Relaxed structures: amorphous Si68N32 at 2.447 g/cm³

A learned potential made each cell by melting and quenching, and DFT then relaxed it at 0 K.

A cell of the glass, at a fixed density (32 N and 68 Si atoms), relaxed in r2SCAN+rVV10:
100
Lattice="11.6964 0 0 0 11.6964 0 0 0 11.6964" pbc="T T T"
N 0.763 5.656 0.157
N 3.548 10.308 0.247
N 1.596 0.494 0.316
N 9.415 5.073 0.403
N 8.334 8.992 0.457
Si 10.177 3.595 0.831
N 6.206 11.14 0.794
Si 5.443 4.998 0.863
Si 0.262 7.213 0.852
Si 0.565 1.723 0.951
Si 3.501 2.789 1.044
N 1.309 8.646 0.965
Si 7.209 2.894 1.137
N 4.566 6.534 1.248
Si 2.948 11.6 1.241
N 8.9 2.583 1.422
N 1.776 2.956 1.356
N 4.08 1.18 1.529
Si 1.082 4.539 1.55
Si 7.548 10.297 1.46
Si 10.599 10.821 1.591
N 6.96 4.601 1.698
Si 5.808 0.897 1.814
N 4.268 4.084 1.836
Si 8.41 5.553 1.824
N 8.906 11.291 1.795
N 11.092 0.799 1.88
Si 8.377 7.979 2.094
N 11.214 4.1 2.192
Si 9.416 1.202 2.302
Si 3.731 5.603 2.506
Si 1.358 9.456 2.538
N 1.995 5.564 2.627
N 7.173 9.094 2.663
N 2.318 10.921 2.713
N 11.358 6.885 2.808
N 11.344 9.78 2.762
Si 10.373 5.218 3.275
Si 10.412 8.423 3.382
N 1.923 8.273 3.614
Si 1.248 6.691 3.747
Si 6.406 0.196 4.091
Si 6.526 9.526 4.242
Si 8.62 1.157 4.434
Si 2.465 11.614 4.359
Si 4.699 5.933 4.591
Si 6.767 4.803 4.935
Si 4.872 8.178 5.224
Si 2.585 8.585 5.216
Si 4.535 0.953 5.299
N 2.194 10.251 5.431
Si 10.318 0.11 5.709
Si 0.841 1.086 5.696
Si 10.076 9.349 5.675
Si 5.199 3.169 5.79
Si 10.612 4.522 5.88
Si 7.815 8.892 6.042
Si 3.294 4.695 6.189
Si 1.428 6.737 6.215
Si 9.046 2.533 6.27
Si 1.039 3.49 6.394
Si 1.902 10.984 6.988
N 9.705 1.051 7.103
Si 5.724 7.423 7.317
Si 6.979 3.029 7.356
Si 7.48 5.569 7.411
Si 3.875 0.407 7.581
Si 9.98 6.133 7.803
Si 10.721 8.496 7.752
Si 3.818 6.12 8.003
Si 6.682 9.421 8.074
Si 1.142 9.295 8.541
Si 9.415 0.657 8.787
Si 0.996 3.332 8.789
Si 5.539 11.257 9.028
Si 7.166 1.335 9.092
Si 2.875 1.858 9.127
Si 2.173 7.232 9.209
Si 9.432 9.905 9.234
N 10.55 5.724 9.52
N 7.792 9.295 9.455
Si 7.069 5.308 9.729
Si 11.225 1.811 9.924
Si 0.602 5.498 9.988
Si 4.802 5.358 10.077
N 1.368 10.181 10.102
Si 1.393 0.26 10.284
Si 4.314 3.097 10.544
Si 6.7 3.047 10.58
N 7.945 6.681 10.569
N 3.001 7.908 10.644
Si 7.347 8.3 10.776
Si 9.626 6.274 10.893
N 5.688 8.57 11.193
Si 2.267 9.279 11.324
Si 5.18 10.289 11.299
Si 4.461 7.273 11.352
N 11.202 2.606 11.535
Si 10.048 9.331 11.473
N 10.559 7.638 11.628

A cell of the glass, at a fixed density (32 N and 68 Si atoms), relaxed in r2SCAN+rVV10:
100
Lattice="11.6964 0 0 0 11.6964 0 0 0 11.6964" pbc="T T T"
Si 8.605 3.881 0.362
Si 7.964 0.77 0.501
Si 9.561 10.754 0.895
Si 6.459 3.538 1.099
Si 2.503 3.598 1.05
Si 7.424 7.498 1.066
Si 4.167 5.505 1.219
Si 10.864 7.109 1.307
Si 1.753 9.341 1.316
Si 4.061 9.968 1.32
Si 4.387 0.618 1.568
Si 10.927 0.789 1.614
N 5.611 4.88 1.885
Si 9.519 5.325 1.911
Si 6.496 1.477 2.201
N 7.946 6.166 2.151
N 7.294 8.82 2.185
Si 1.009 11.339 2.437
N 3.368 6.349 2.509
Si 2.474 1.485 2.607
N 4.532 8.919 2.616
Si 8.823 9.521 2.68
N 1.815 8.633 3.013
Si 6.608 5.67 3.097
Si 2.665 4.944 3.204
Si 3.313 7.904 3.293
Si 6.058 8.707 3.352
Si 10.483 8.135 3.539
Si 10.01 1.888 3.704
Si 10.216 4.249 3.848
N 5.976 7.049 3.951
Si 0.752 9.518 4.089
Si 7.772 1.202 4.188
N 3.696 3.919 4.191
N 6.841 4.528 4.386
Si 2.322 2.802 4.55
Si 7.979 10.607 4.496
Si 0.784 4.673 4.575
N 6.385 9.779 4.655
N 3.586 7.774 4.989
Si 5.247 4.067 5.056
Si 8.403 4.87 5.294
Si 5.088 6.999 5.425
Si 9.544 7.215 5.676
N 1.318 9.512 5.802
N 5.359 2.574 5.919
Si 10.514 1.601 6.083
N 2.412 2.04 6.072
N 4.817 5.414 6.053
Si 2.399 8.142 6.205
Si 6.885 1.761 6.335
Si 6.436 9.515 6.391
Si 8.793 9.496 6.404
Si 1.415 5.994 6.566
N 5.813 7.905 6.722
Si 3.971 2.144 6.846
Si 8.746 3.213 6.974
Si 1.014 1.733 7.137
Si 10.165 11.216 7.215
Si 3.665 5.14 7.328
Si 0.689 10.41 7.269
Si 10.949 6.514 7.614
N 3.337 8.448 7.649
Si 5.779 11.566 7.624
N 4.231 0.667 7.669
N 1.5 0.173 7.84
N 3.711 3.501 7.89
Si 4.856 7.716 8.132
N 0.983 2.906 8.465
Si 9.824 4.627 8.616
N 4.407 6.093 8.61
N 0.897 9.295 8.581
Si 2.958 0.237 8.819
Si 6.59 4.57 8.871
Si 2.561 3.209 9.13
Si 2.486 8.931 9.069
Si 9.37 0.051 9.413
Si 11.381 8.316 9.389
N 6.035 11.232 9.364
N 5.438 8.377 9.59
N 3.351 10.404 9.558
Si 11.476 3.374 9.698
N 2.889 1.64 9.922
N 2.543 4.684 10.022
Si 7.095 0.749 10.066
Si 3.42 6.168 10.055
N 2.395 7.563 10.117
Si 5.001 10.021 10.051
Si 8.371 5.451 10.275
Si 5.93 2.909 10.532
Si 9.706 9.634 10.458
Si 10.468 1.629 11.005
Si 1.145 4.819 11.139
Si 3.901 2.018 11.315
Si 0.94 7.41 11.263
Si 9.126 7.519 11.29
Si 5.489 7.818 11.323
N 4.423 6.399 11.458
N 8.954 2.214 11.684
N 5.054 9.506 11.69

A cell of the glass, at a fixed density (32 N and 68 Si atoms), relaxed in r2SCAN+rVV10:
100
Lattice="11.6964 0 0 0 11.6964 0 0 0 11.6964" pbc="T T T"
Si 5.245 10.465 0.323
Si 8.96 5.077 0.473
N 9.089 6.789 0.537
Si 0.215 9.291 0.47
Si 10.699 0.894 0.589
Si 7.663 10.124 0.621
Si 5.801 5.504 0.699
Si 4.336 0.903 0.948
N 7.344 4.622 1.064
Si 4.13 8.498 1.11
Si 11.567 3.034 1.168
Si 3.456 4.775 1.177
N 10.34 4.44 1.393
Si 2.142 0.319 1.539
Si 7.363 2.937 1.54
Si 7.918 7.736 1.508
Si 1.609 6.152 1.794
Si 1.933 8.475 1.891
Si 11.033 10.777 2.144
Si 5.771 7.165 2.274
Si 5.322 2.161 2.643
Si 8.797 10.414 2.754
Si 1.372 2.136 2.884
Si 10.749 5.024 3.016
N 0.798 5.131 3.02
Si 3.366 3.476 3.135
Si 1.594 10.381 3.114
N 10.396 6.688 3.577
Si 8.796 7.442 3.642
Si 8.621 2.823 3.65
N 10.229 3.601 3.984
N 8.76 9.139 4.023
Si 8.344 0.45 4.239
Si 5.695 0.599 4.352
Si 3.302 11.187 4.529
N 0.735 1.766 4.553
N 3.122 4.543 4.567
Si 1.493 5.122 4.617
Si 6.268 6.485 4.607
N 7.97 6.624 5.006
Si 11.257 7.244 5.03
N 1.261 6.761 5.107
Si 11.293 2.911 5.214
N 5.873 4.896 5.256
Si 7.174 3.644 5.443
N 11.148 8.937 5.446
N 9.457 11.418 5.434
Si 9.52 9.656 5.458
Si 1.598 0.669 5.688
N 0.525 4.258 5.814
Si 4.232 4.856 5.899
Si 5.031 7.842 6.047
N 10.428 6.331 6.247
Si 6.085 1.738 6.341
Si 3.589 9.674 6.255
N 10.421 2.129 6.542
N 8.419 4.238 6.534
Si 8.772 5.973 6.484
N 3.792 6.528 6.478
N 0.371 11.322 6.49
Si 2.137 7.126 6.565
Si 10.47 0.384 6.692
N 2.08 8.863 6.734
Si 0.49 9.576 6.724
Si 11.554 5.307 7.041
N 8.824 9.136 6.958
Si 7.043 9.089 7.266
Si 4.461 3.05 7.475
Si 9.461 3.225 7.535
Si 2.816 1.328 7.649
N 1.03 6.412 7.747
Si 6.623 11.522 7.737
Si 4.343 11.144 7.956
N 10.562 4.451 8.197
N 9.878 11.471 8.218
N 8.522 6.375 8.254
N 11.471 8.989 8.271
Si 9.791 9.676 8.378
N 8.636 2.36 8.823
Si 8.536 0.586 9.03
Si 7.298 7.437 9.029
Si 0.496 7.516 8.984
Si 9.692 5.519 9.26
Si 5.386 3.74 9.589
Si 2.491 0.422 9.796
Si 3.954 10.139 10.039
Si 5.393 6.185 10.11
N 10.988 6.606 10.066
Si 7.82 3.215 10.168
N 1.772 7.324 10.231
Si 8.545 9.05 10.25
N 8.908 4.592 10.495
Si 3.487 7.809 10.526
Si 3.691 2.248 10.788
Si 1.007 5.974 11.106
Si 10.174 7.794 11.278
Si 0.791 11.485 11.309
Si 8.504 0.583 11.426
Si 1.839 3.718 11.44
N 7.78 2.211 11.648

A cell of the glass, at a fixed density (32 N and 68 Si atoms), relaxed in r2SCAN+rVV10:
100
Lattice="11.6964 0 0 0 11.6964 0 0 0 11.6964" pbc="T T T"
Si 4.715 9.046 0.136
N 2.582 0.012 0.237
N 9.101 1.402 0.196
Si 10.646 7.782 0.16
Si 1.969 4.89 0.728
Si 9.227 5.445 0.701
N 9.129 7.227 0.866
Si 7.237 10.649 0.978
N 0.08 10.949 1.097
Si 0.98 6.989 1.164
N 5.871 9.688 1.25
Si 3.324 1.199 1.281
Si 7.417 4.075 1.293
Si 0.246 3.325 1.43
Si 4.845 6.802 1.379
Si 2.935 8.211 1.366
N 8.729 9.862 1.55
N 6.99 0.468 1.814
Si 8.488 1.363 1.835
Si 10.191 10.693 1.939
Si 8.446 8.229 2.175
N 8.297 2.947 2.393
Si 5.59 4.869 2.445
Si 5.379 0.694 2.562
Si 10.646 5.004 2.553
Si 6.084 8.495 2.58
N 9.678 0.475 2.696
Si 1.567 1.915 2.768
Si 0.826 10.744 2.779
N 11.066 9.846 3.17
Si 0.426 6.626 3.383
Si 2.812 9.415 3.351
N 0.6 0.623 3.539
Si 5.055 2.839 3.627
N 9.205 7.876 3.748
N 9.451 4.988 3.878
Si 4.959 10.253 3.891
Si 8.752 3.413 4.034
Si 10.619 0.835 4.088
Si 10.779 8.506 4.174
Si 2.827 3.059 4.359
Si 6.428 5.875 4.37
Si 8.674 6.404 4.575
Si 1.919 5.261 4.675
N 9.936 2.339 4.759
Si 6.701 3.666 5.109
Si 2.753 7.667 5.142
N 10.309 0.063 5.622
Si 4.986 6.932 5.817
N 11.072 9.063 5.818
Si 4.805 9.296 6.143
Si 2.709 1.633 6.213
Si 9.823 1.582 6.338
Si 0.546 4.548 6.306
Si 0.696 8.126 6.48
Si 10.388 10.42 6.661
N 8.171 1.336 6.894
Si 8.914 6.533 7.008
Si 7.177 2.776 7.178
Si 11.219 6.296 7.315
N 8.737 10.097 7.35
Si 0.897 2.596 7.464
Si 4.056 3.098 7.455
Si 3.124 8.568 7.51
Si 4.699 5.359 7.594
N 10.929 1.928 7.693
N 1.503 9.085 7.676
N 5.624 2.337 7.855
Si 8.061 11.623 7.923
N 11.295 10.944 8.093
Si 8.44 4.538 8.346
Si 8.457 8.588 8.308
N 6.447 11.407 8.54
Si 10.768 0.681 8.942
Si 0.638 9.855 8.911
Si 3.673 6.883 8.998
Si 5.684 1.183 9.112
Si 2.412 3.402 9.238
N 9.089 0.445 9.255
Si 6.419 5.101 9.289
N 6.91 8.65 9.267
Si 11.493 6.096 9.62
Si 10.567 8.405 9.697
Si 6.328 10.223 9.804
N 4.184 0.942 9.924
Si 5.899 7.266 9.879
N 1.674 10.622 10.025
Si 2.004 5.539 10.125
N 6.842 1.877 10.227
Si 9.949 4.401 10.297
N 4.659 10.027 10.407
Si 3.337 11.207 10.44
N 11.544 0.985 10.504
Si 8.121 0.787 10.619
Si 3.852 2.45 10.957
Si 6.172 3.318 10.969
N 7.341 10.962 11.01
Si 10.624 2.237 11.425
Si 0.919 11.523 11.384
N 5.442 7.464 11.531

A cell of the glass, at a fixed density (32 N and 68 Si atoms), relaxed in r2SCAN+rVV10:
100
Lattice="11.6964 0 0 0 11.6964 0 0 0 11.6964" pbc="T T T"
Si 10.303 1.392 0.028
Si 8.36 5.858 0.117
N 9.95 6.563 0.187
Si 4.187 8.326 0.224
N 2.556 9.031 0.251
Si 8.282 0.346 0.415
Si 4.047 4.319 0.539
Si 9.78 8.29 0.474
N 11.41 8.807 0.921
Si 2.953 2.318 1.105
Si 2.226 10.556 1.12
Si 4.05 0.246 1.353
N 6.857 3.195 1.62
N 8.424 8.578 1.56
N 7.639 5.857 1.705
Si 7.926 10.264 1.937
Si 7.501 1.653 2.201
Si 10.996 1.939 2.433
Si 0.488 9.544 2.373
Si 5.048 7.891 2.497
Si 7.633 7.361 2.576
Si 5.986 11.616 2.648
Si 7.095 4.535 2.685
Si 4.248 5.606 2.675
Si 1.559 2.917 2.858
Si 11.128 11.437 3.468
N 5.697 5.098 3.585
Si 2.007 5.214 3.726
Si 1.471 7.759 3.845
Si 9.044 2.545 3.86
N 8.254 4.156 3.937
Si 9.08 10.444 3.967
N 8.56 7.019 4.066
Si 3.629 8.761 4.297
Si 2.892 1.744 4.519
Si 5.793 0.4 4.921
Si 9.514 8.268 4.899
Si 8.497 5.512 5.047
Si 3.623 11.145 5.065
Si 5.612 4.999 5.34
Si 4.942 2.623 5.458
Si 11.407 0.318 5.747
Si 0.936 4.344 5.794
Si 0.074 7.931 5.754
Si 7.907 11.419 5.763
Si 9.375 1.505 6.093
Si 1.285 2.01 6.107
N 7.061 5.7 6.08
N 4.422 5.956 6.288
Si 4.325 7.77 6.373
Si 10.237 4.802 6.513
N 5.912 8.301 6.899
Si 11.694 9.983 6.983
N 7.879 10.212 7.024
Si 8.901 8.815 7.093
Si 6.762 6.837 7.441
Si 3.879 11.046 7.416
Si 4.504 2.857 7.762
Si 11.395 6.371 7.753
Si 6.424 9.798 7.789
N 5.591 11.369 7.802
Si 9.155 3.092 7.889
Si 4.373 5.282 7.932
N 10.322 9.357 7.916
Si 1.491 4.951 8.025
Si 2.273 2.201 8.181
N 8.153 7.616 8.163
Si 6.236 1.291 8.309
Si 3.482 8.887 8.309
N 2.897 5.761 8.74
N 5.754 6.038 8.687
Si 1.492 9.929 8.819
N 1.37 3.457 8.975
Si 2.714 0.26 9.287
N 10.799 6.93 9.286
Si 10.608 8.668 9.444
N 6.594 9.32 9.481
Si 7.832 8.155 9.838
N 0.433 9.262 10.008
Si 5.018 9.578 10.17
Si 5.721 6.081 10.43
Si 9.848 3.402 10.501
Si 2.682 6.103 10.468
Si 6.671 1.234 10.627
N 9.288 8.842 10.561
Si 1.293 3.579 10.696
Si 4.593 0.099 10.774
N 11.353 4.362 10.805
Si 11.247 6.091 10.769
N 7.242 6.85 10.837
N 11.307 0.352 10.89
N 4.174 6.809 11.016
N 1.166 6.792 11.053
N 8.411 4.242 11.168
N 5.552 4.539 11.249
Si 1.19 0.475 11.269
N 2.605 4.587 11.254
Si 1.012 8.468 11.427
N 1.722 2.112 11.521
Si 6.873 3.431 11.564

A cell of the glass, at a fixed density (32 N and 68 Si atoms), relaxed in r2SCAN+rVV10:
100
Lattice="11.6964 0 0 0 11.6964 0 0 0 11.6964" pbc="T T T"
Si 8.342 1.858 0.112
N 4.046 4.782 0.084
Si 6.174 11.201 0.21
Si 0.977 6.472 0.355
Si 3.956 0.028 0.696
N 6.915 1.049 0.657
N 7.597 6.298 0.653
Si 2.94 7.889 0.653
Si 11.122 0.152 0.861
N 2.042 2.953 0.905
Si 10.035 3.758 1.014
Si 8.926 7.396 1.038
Si 2.301 10.002 1.546
N 4.402 1.555 1.556
Si 0.447 3.032 1.605
N 6.2 3.811 1.554
N 8.946 2.448 1.673
Si 4.676 4.651 1.702
Si 6.055 2.09 1.796
N 0.071 1.342 1.961
Si 6.985 5.345 1.978
Si 5.989 9.585 2.123
Si 9.346 10.961 2.117
Si 3.067 2.394 2.243
Si 9.964 5.746 2.256
N 5.427 6.073 2.326
Si 4.53 7.571 2.277
Si 8.218 8.966 2.519
N 3.708 3.872 2.913
N 8.3 5.293 3.05
Si 8.502 1.852 3.275
N 6.717 1.712 3.367
N 2.358 1.342 3.452
N 9.179 0.254 3.557
Si 0.634 1.077 3.575
Si 1.132 9.822 3.63
Si 0.7 3.891 3.92
N 0.091 11.2 4.092
Si 3.047 7.072 4.244
Si 2.965 4.631 4.347
Si 11.005 5.761 4.342
N 9.131 2.883 4.496
Si 6.089 10.292 4.467
Si 8.799 4.622 4.558
Si 5.751 1.086 4.725
N 0.151 2.356 4.665
Si 0.635 7.826 4.811
Si 8.048 9.035 4.832
Si 10.172 11.263 4.827
Si 3.275 0.753 4.868
Si 2.87 10.108 5.214
Si 4.579 8.561 5.332
N 9.545 9.755 5.395
Si 10.384 2.322 5.58
N 10.239 0.681 6.154
Si 7.336 4.81 6.348
N 0.157 8.626 6.367
Si 7.626 7.339 6.539
Si 5.836 2.806 6.592
Si 3.748 4.059 6.731
Si 10.21 9.02 6.823
N 10.369 3.31 6.945
Si 1.441 9.653 7.042
Si 2.217 0.819 7.09
N 9.23 7.675 7.283
N 0.91 11.329 7.327
Si 5.41 7.818 7.401
Si 10.961 0.064 7.646
Si 9.188 4.393 7.647
N 10.164 10.268 8.077
Si 2.248 2.915 8.274
Si 3.957 6.017 8.254
Si 3.9 11.637 8.443
Si 10.936 2.904 8.542
N 2.26 6.472 8.51
Si 9.702 6.453 8.474
Si 5.851 1.289 8.592
N 0.764 3.757 8.639
Si 5.131 9.635 8.803
Si 1.918 8.214 8.93
N 10.846 1.217 8.968
N 9.531 3.641 9.218
Si 0.968 5.421 9.224
N 11.277 6.418 9.153
Si 9.189 10.338 9.565
Si 6.888 10.967 9.602
Si 4.87 3.078 9.663
N 3.131 3.063 9.831
N 8.567 6.862 9.796
Si 5.103 5.281 10.343
Si 0.019 7.852 10.317
Si 3.511 9.111 10.403
Si 10.018 0.651 10.49
Si 2.632 11.37 10.516
Si 9.404 8.228 10.615
Si 8.716 3.823 10.699
Si 7.501 5.806 10.703
N 1.4 5.136 10.888
Si 2.581 3.961 11.284
Si 0.737 10.238 11.464
